Relaxed structures: Ge/Si on Si0.03Ge0.97(110)

Each layer is strained to the substrate's lattice, and an alloy is one quasirandom cell.

Bulk Ge, strained in its (110) plane (Ge4), relaxed in r2SCAN+rVV10:
{"group": "Imma", "cell": {"a": 3.991, "b": 3.998, "c": 5.644}, "sites": [["Ge", "4e", 0, 0.25, 0.625]]}

A superlattice of the two layers (Ge16Si16), relaxed in r2SCAN:
32
Lattice="3.9909 0 0 0 5.644 0 0 0 31.1144" pbc="T T T"
Ge 0 0.016 0.962
Ge 1.995 4.217 0.962
Ge 0 1.405 2.983
Ge 1.995 2.828 2.983
Ge 0 0.003 4.99
Ge 1.995 4.23 4.99
Ge 0 1.409 6.994
Ge 1.995 2.824 6.994
Ge 0 0.002 8.997
Ge 1.995 4.231 8.997
Ge 0 1.408 11.001
Ge 1.995 2.825 11.001
Ge 0 0.005 13.008
Ge 1.995 4.228 13.008
Ge 0 1.395 15.029
Ge 1.995 2.838 15.029
Si 1.995 4.264 16.971
Si 0 5.613 16.971
Si 0 1.431 18.836
Si 1.995 2.802 18.836
Si 1.995 4.25 20.72
Si 0 5.628 20.72
Si 0 1.427 22.608
Si 1.995 2.806 22.608
Si 1.995 4.249 24.497
Si 0 5.628 24.497
Si 0 1.428 26.385
Si 1.995 2.805 26.385
Si 1.996 4.253 28.269
Si 0 5.624 28.269
Si 0 1.442 30.134
Si 1.996 2.791 30.134
